Relaxed point defects in Ba3Sc2MoO9 (P-3m1)

Each is one defect in a periodic cell, named by the atoms that it adds and removes. Nearby atoms may have rearranged, and its site needn't be the most stable one. Unless it was free, the lattice is the bulk crystal's, which may come from another functional.

One O vacancy (Ba18Mo6O53Sc12, charge +2), loosely relaxed in r2SCAN:
89
Lattice="8.7283 5.0393 0 0 10.0786 0 0 0 14.2798" pbc="T T T"
O 4.353 2.525 -0.001
O 5.81 5.05 0.009
O 1.441 7.561 0.008
O 7.256 7.583 0.001
O 2.899 10.084 0.002
O 8.7 10.082 0
O 4.357 7.603 0.059
O 7.232 12.582 0.059
Sc 2.855 1.712 1.064
Sc 0 6.713 1.117
Sc 5.824 6.722 1.117
Ba 0.05 3.332 2.257
Ba 5.822 3.445 2.298
Ba 2.836 8.353 2.3
O 4.408 10.896 2.428
O 2.911 3.451 2.461
O 1.55 5.833 2.46
O 4.28 5.829 2.478
O 7.363 5.822 2.46
O 0.002 8.499 2.479
O 1.378 10.872 2.463
O 5.965 8.5 2.641
O 7.26 10.742 2.639
Mo 5.662 10.171 3.45
Mo 0.004 0.018 3.559
Mo 2.895 5.027 3.559
O 1.479 4.243 4.651
O 4.259 4.206 4.668
O 2.912 6.607 4.674
O 8.701 6.679 4.65
O 1.395 9.326 4.669
O 4.632 9.259 4.725
O 5.939 11.512 4.729
O 7.373 14.333 4.674
Ba 5.778 6.635 4.823
Ba 0.051 6.793 4.823
Ba 2.863 1.705 4.854
Sc 2.918 8.394 6.04
Sc 5.828 13.434 6.041
Sc 0.107 3.297 6.085
O 7.216 7.616 7.024
O 8.65 10.101 7.021
O 5.81 5.038 7.131
O 1.453 7.568 7.132
O 2.916 10.089 7.125
O 4.359 12.588 7.125
O 1.462 2.517 7.195
Ba 2.937 5.053 7.159
O 4.344 7.542 7.159
Ba 0.002 10.047 7.159
Ba 5.799 10.091 7.197
O 7.279 12.628 7.161
Sc 5.831 6.731 8.249
Sc 8.724 11.741 8.248
Sc 2.944 11.738 8.302
Ba 0.01 3.352 9.505
Ba 5.835 3.37 9.477
Ba 2.909 8.38 9.477
O 2.925 3.448 9.613
O 1.539 5.81 9.581
O 4.286 5.829 9.607
O 7.375 5.839 9.581
O 0.005 8.491 9.609
O 5.831 8.497 9.599
O 1.384 10.861 9.612
O 4.457 10.865 9.601
O 7.195 10.858 9.597
Mo 2.916 5.036 10.701
Mo 0.006 10.074 10.701
Mo 5.824 10.075 10.703
O 1.534 4.253 11.805
O 4.276 4.252 11.818
O 7.357 4.251 11.814
O 2.906 6.62 11.813
O 8.721 6.624 11.804
O 1.365 9.29 11.818
O 4.458 9.283 11.813
O 7.19 9.288 11.805
O 5.828 11.656 11.811
Ba 2.907 1.681 11.929
Ba 0.003 6.722 11.936
Ba 5.818 6.714 11.934
Sc 8.706 8.411 13.123
Sc 5.812 3.356 13.152
Sc 2.908 8.407 13.152
Ba 5.819 10.08 14.178
O 1.426 2.536 14.26
Ba 2.905 5.049 14.258
Ba 8.716 5.037 14.257
